Relaxed structures: I41/amd Sn(110) on P21/m Pt6Si5(001)

5 cells of Sn(110) on 3 of Pt6Si5(001), with [1-13] along [100]; the film is strained by +2.9% and −3.6% in the plane and +0.7% along its normal. The learned potential PET-MAD placed the film on the substrate, for up to three pairs of terminations. DFT then relaxed up to 6 Å on each side of the interface, with the rest of the substrate held and the rest of the film rigid, and the same atoms of each slab alone.

The interface (Pt36Si30Sn30), relaxed in r2SCAN+rVV10:
96
Lattice="0 6.1741 0 -10.5543 0 0 0 0 40.32" pbc="T T F"
Pt -7.912 4.612 7.141
Pt -4.394 4.612 7.141
Pt -0.876 4.612 7.141
Si -7.911 0.788 7.263
Si -4.393 0.788 7.263
Si -0.875 0.788 7.263
Pt -9.671 2.346 7.305
Pt -6.153 2.346 7.305
Pt -2.635 2.346 7.305
Si -9.672 4.36 8.678
Si -6.154 4.36 8.678
Si -2.636 4.36 8.678
Si -9.675 1.571 9.514
Si -6.157 1.571 9.514
Si -2.639 1.571 9.514
Pt -7.918 5.979 9.604
Pt -4.4 5.979 9.604
Pt -0.882 5.979 9.604
Pt -9.675 4.264 11.113
Pt -6.157 4.264 11.113
Pt -2.639 4.264 11.113
Pt -7.917 1.985 11.187
Pt -4.399 1.985 11.187
Pt -0.881 1.985 11.187
Si -7.916 5.726 12.035
Si -4.398 5.726 12.035
Si -0.879 5.726 12.035
Si -9.675 2.625 12.893
Si -6.157 2.625 12.893
Si -2.639 2.625 12.893
Pt -7.916 1.218 13.907
Pt -4.398 1.218 13.907
Pt -0.879 1.218 13.907
Pt -9.675 4.956 13.858
Pt -6.157 4.956 13.858
Pt -2.639 4.956 13.858
Si -7.916 3.55 14.871
Si -4.398 3.55 14.871
Si -0.879 3.55 14.871
Si -9.675 0.448 15.73
Si -6.157 0.448 15.73
Si -2.639 0.448 15.73
Pt -2.626 4.194 16.548
Pt -4.406 1.901 16.64
Pt -0.867 1.902 16.642
Pt -9.687 4.244 16.576
Pt -6.166 4.228 16.562
Pt -7.923 1.913 16.653
Pt -9.673 0.25 18.242
Pt -6.167 0.223 18.228
Pt -2.627 0.182 18.171
Si -7.92 4.411 18.193
Si -4.398 4.374 18.166
Si -0.888 4.442 18.207
Si -7.931 1.722 19.107
Si -4.385 1.699 19.053
Si -0.884 1.76 19.052
Si -2.725 5.136 20.285
Si -9.615 5.184 20.311
Si -6.113 5.251 20.369
Pt -4.445 3.618 20.465
Pt -7.866 3.66 20.48
Pt -0.864 3.671 20.496
Pt -2.623 1.286 20.706
Pt -6.147 1.361 20.848
Pt -9.76 1.305 20.91
Sn -1.056 5.917 22.397
Sn -7.885 0.306 22.665
Sn -6.19 3.629 22.769
Sn -4.129 1.428 22.866
Sn -0.038 2.867 23.02
Sn -2.548 3.133 24.788
Sn -8.873 4.402 24.851
Sn -4.605 5.404 24.861
Sn -6.916 1.864 25.112
Sn -0.397 0.502 25.185
Sn -2.999 0.823 26.835
Sn -5.101 3.207 27.016
Sn -0.923 4.367 27.036
Sn -7.154 5.619 27.028
Sn -9.338 2.071 27.081
Sn -5.364 0.697 29.069
Sn -1.142 1.931 29.069
Sn -7.474 3.166 29.069
Sn -3.253 4.401 29.069
Sn -9.585 5.636 29.069
Sn -2.195 0.086 31.238
Sn -8.528 1.321 31.238
Sn -4.306 2.555 31.238
Sn -0.084 3.79 31.238
Sn -6.417 5.025 31.238
Sn -0.082 0.691 33.225
Sn -6.414 1.926 33.225
Sn -2.192 3.161 33.225
Sn -8.525 4.396 33.225
Sn -4.303 5.63 33.225

The strained slab of I41/amd Sn(110) alone (Sn30), relaxed in r2SCAN+rVV10:
30
Lattice="0 6.1741 0 -10.5543 0 0 0 0 24" pbc="T T F"
Sn -2.323 0.729 6.785
Sn -8.656 1.96 6.783
Sn -4.433 3.19 6.783
Sn -0.209 4.425 6.784
Sn -6.543 5.666 6.786
Sn -10.533 0.729 8.735
Sn -6.313 1.966 8.738
Sn -2.089 3.199 8.738
Sn -8.42 4.43 8.737
Sn -4.198 5.664 8.735
Sn -7.638 0.392 10.954
Sn -3.416 1.625 10.953
Sn -9.748 2.86 10.954
Sn -5.527 4.097 10.955
Sn -1.306 5.334 10.956
Sn -5.369 0.556 12.996
Sn -1.147 1.791 12.996
Sn -7.48 3.025 12.996
Sn -3.258 4.26 12.996
Sn -9.591 5.495 12.996
Sn -8.533 1.18 15.166
Sn -4.312 2.415 15.166
Sn -0.09 3.65 15.166
Sn -6.423 4.884 15.166
Sn -2.201 6.119 15.166
Sn -0.087 0.55 17.153
Sn -6.42 1.785 17.153
Sn -2.198 3.02 17.153
Sn -8.531 4.255 17.153
Sn -4.309 5.49 17.153

The interface (Pt36Si30Sn30), relaxed in r2SCAN+rVV10:
96
Lattice="0 6.1741 0 -10.5543 0 0 0 0 40.32" pbc="T T F"
Si -9.671 3.258 7.002
Si -6.152 3.258 7.002
Si -2.634 3.258 7.002
Si -9.671 0.713 7.572
Si -6.153 0.713 7.572
Si -2.635 0.713 7.572
Pt -7.911 4.916 7.587
Pt -4.393 4.916 7.587
Pt -0.875 4.916 7.587
Pt -7.918 0.927 9.296
Pt -4.4 0.927 9.296
Pt -0.882 0.927 9.296
Pt -9.673 3.326 9.372
Pt -6.155 3.326 9.372
Pt -2.637 3.326 9.372
Si -7.913 4.798 10.135
Si -4.395 4.798 10.135
Si -0.877 4.798 10.135
Si -9.673 1.645 11.034
Si -6.155 1.645 11.034
Si -2.637 1.645 11.034
Pt -9.675 4.007 12.023
Pt -6.157 4.007 12.023
Pt -2.639 4.007 12.023
Pt -7.916 0.27 12.071
Pt -4.398 0.27 12.071
Pt -0.879 0.27 12.071
Si -7.916 2.601 13.036
Si -4.398 2.601 13.036
Si -0.879 2.601 13.036
Si -9.675 5.674 13.894
Si -6.157 5.674 13.894
Si -2.639 5.674 13.894
Pt -9.675 3.282 14.724
Pt -6.157 3.282 14.724
Pt -2.639 3.282 14.724
Pt -7.916 0.954 14.799
Pt -4.398 0.954 14.799
Pt -0.879 0.954 14.799
Si -7.913 3.572 16.374
Si -4.403 3.602 16.376
Si -0.879 3.58 16.371
Pt -9.672 5.44 16.375
Pt -6.165 5.437 16.362
Pt -2.638 5.439 16.367
Si -7.911 0.84 17.191
Si -4.4 0.846 17.182
Si -0.877 0.84 17.186
Pt -7.938 2.744 18.59
Pt -0.894 2.747 18.6
Pt -4.379 2.764 18.603
Si -9.697 4.293 18.729
Si -6.152 4.277 18.812
Si -2.639 4.316 18.767
Pt -9.675 0.439 18.889
Pt -6.128 0.418 18.867
Pt -2.648 0.469 18.854
Pt -7.945 4.953 20.444
Pt -0.916 4.967 20.507
Pt -4.271 4.952 20.63
Si -4.499 1.121 20.659
Si -0.766 1.109 20.674
Si -7.918 1.079 20.779
Pt -6.237 2.687 20.924
Pt -2.588 2.572 21.059
Pt -9.647 2.705 21.059
Sn -2.712 0.153 22.628
Sn -4.542 3.215 22.859
Sn -0.774 3.805 22.928
Sn -7.181 4.959 22.983
Sn -9.064 1.523 23.395
Sn -5.043 0.198 24.816
Sn -9.444 5.071 25.013
Sn -1.008 1.367 25.055
Sn -6.942 2.514 25.111
Sn -2.97 3.811 25.249
Sn -8.008 0.536 27.128
Sn -10.104 2.98 27.128
Sn -5.886 4.428 27.104
Sn -3.82 1.73 27.198
Sn -1.601 5.509 27.2
Sn -10.236 0.32 29.198
Sn -6.015 1.555 29.198
Sn -1.793 2.79 29.198
Sn -8.125 4.025 29.198
Sn -3.904 5.26 29.198
Sn -2.846 0.945 31.368
Sn -9.179 2.179 31.368
Sn -4.957 3.414 31.368
Sn -0.735 4.649 31.368
Sn -7.068 5.884 31.368
Sn -4.954 0.315 33.355
Sn -0.732 1.55 33.355
Sn -7.065 2.785 33.355
Sn -2.843 4.019 33.355
Sn -9.176 5.254 33.355

The interface (Pt36Si30Sn30), relaxed in r2SCAN+rVV10:
96
Lattice="0 6.1741 0 -10.5543 0 0 0 0 40.32" pbc="T T F"
Pt -7.907 2.641 7.075
Pt -4.389 2.641 7.075
Pt -0.871 2.641 7.075
Si -9.665 4.181 7.065
Si -6.147 4.181 7.065
Si -2.629 4.181 7.065
Pt -9.669 0.325 7.501
Pt -6.151 0.325 7.501
Pt -2.633 0.325 7.501
Pt -7.915 4.784 9.025
Pt -4.397 4.784 9.025
Pt -0.879 4.784 9.025
Si -7.91 0.949 9.072
Si -4.391 0.949 9.072
Si -0.873 0.949 9.072
Pt -9.671 2.506 9.372
Pt -6.152 2.506 9.372
Pt -2.634 2.506 9.372
Si -9.674 4.447 10.727
Si -6.156 4.447 10.727
Si -2.638 4.447 10.727
Pt -7.917 5.998 11.532
Pt -4.399 5.998 11.532
Pt -0.881 5.998 11.532
Si -9.675 1.69 11.569
Si -6.157 1.69 11.569
Si -2.639 1.69 11.569
Pt -9.675 4.272 13.126
Pt -6.157 4.272 13.126
Pt -2.639 4.272 13.126
Pt -7.916 1.943 13.201
Pt -4.398 1.943 13.201
Pt -0.879 1.943 13.201
Si -7.916 5.726 14.03
Si -4.398 5.726 14.03
Si -0.879 5.726 14.03
Si -9.675 2.625 14.889
Si -6.157 2.625 14.889
Si -2.639 2.625 14.889
Pt -2.657 4.953 15.85
Pt -7.904 1.2 15.856
Pt -4.38 1.216 15.879
Pt -0.893 1.204 15.876
Pt -9.707 4.947 15.892
Pt -6.151 4.954 15.851
Si -7.924 3.527 16.815
Si -4.44 3.566 16.889
Si -0.869 3.559 16.897
Si -6.178 0.394 17.732
Si -9.648 0.365 17.825
Si -2.64 0.425 17.766
Pt -7.92 1.819 18.534
Pt -0.827 1.847 18.548
Pt -2.66 4.279 18.537
Pt -4.451 1.868 18.559
Pt -6.334 4.25 18.59
Pt -9.391 4.262 18.666
Si -0.83 4.018 20.033
Si -4.468 4.302 20.107
Pt -6.182 0.269 20.278
Pt -2.691 0.296 20.347
Si -7.918 4.787 20.465
Pt -10.202 6.12 20.64
Si -8.264 1.355 20.838
Si -4.317 1.948 20.958
Si -1.03 1.816 21.084
Sn -7.821 3.305 22.647
Sn -3.48 5.041 22.598
Sn -5.854 1.018 22.921
Sn -10.099 5.527 23.206
Sn -1.67 2.78 23.39
Sn -5.758 4.341 24.697
Sn -9.77 2.888 24.945
Sn -7.958 0.477 24.985
Sn -1.846 5.903 25.034
Sn -3.928 1.953 25.123
Sn -6.755 2.414 27.043
Sn -2.495 3.694 27.055
Sn -8.822 4.752 27.095
Sn -4.643 5.962 27.088
Sn -0.397 1.09 27.18
Sn -2.598 0.763 29.146
Sn -8.93 1.998 29.146
Sn -4.709 3.233 29.146
Sn -0.487 4.467 29.146
Sn -6.819 5.702 29.146
Sn -9.984 0.152 31.316
Sn -5.762 1.387 31.316
Sn -1.54 2.622 31.316
Sn -7.873 3.857 31.316
Sn -3.651 5.091 31.316
Sn -7.87 0.758 33.303
Sn -3.648 1.992 33.303
Sn -9.981 3.227 33.303
Sn -5.759 4.462 33.303
Sn -1.537 5.697 33.303
